Relaxed crystal structures

Ag4TiTe4 (I-42m), relaxed in r2SCAN+rVV10:
{"group": "I-42m", "cell": {"a": 6.405, "c": 12.623}, "sites": [["Ag", "4c", 0, 0.5, 0], ["Ag", "4e", 0, 0, 0.2505], ["Ti", "2a", 0, 0, 0], ["Te", "8i", 0.2428, 0.2428, 0.1226]]}

YAgTe2 (Fd-3m), relaxed in r2SCAN+rVV10:
{"group": "Fd-3m", "origin": 2, "cell": {"a": 12.265}, "sites": [["Ag", "16c", 0, 0, 0], ["Y", "16d", 0.5, 0.5, 0.5], ["Te", "32e", 0.2484, 0.2484, 0.2484]]}

LaAg2BiTe4 (P2/m), relaxed in r2SCAN+rVV10:
{"group": "P2/m", "cell": {"a": 7.411, "b": 4.491, "c": 7.738, "beta": 110.74}, "sites": [["Ag", "1a", 0, 0, 0], ["Ag", "1f", 0, 0.5, 0.5], ["La", "1g", 0.5, 0, 0.5], ["Bi", "1e", 0.5, 0.5, 0], ["Te", "2m", 0.2303, 0, 0.7492], ["Te", "2n", 0.2325, 0.5, 0.2385]]}

AgBiTe2 (P-3m1), relaxed in r2SCAN+rVV10:
{"group": "P-3m1", "cell": {"a": 4.379, "c": 7.095}, "sites": [["Ag", "1a", 0, 0, 0], ["Bi", "1b", 0, 0, 0.5], ["Te", "2d", "1/3", "2/3", 0.2323]]}

LaYAg2Te4 (P-3m1), relaxed in r2SCAN+rVV10:
{"group": "P-3m1", "cell": {"a": 4.4, "c": 14.117}, "sites": [["Y", "1a", 0, 0, 0], ["La", "1b", 0, 0, 0.5], ["Ag", "2c", 0, 0, 0.245], ["Te", "2d", "1/3", "2/3", 0.1253], ["Te", "2d", "1/3", "2/3", 0.6385]]}
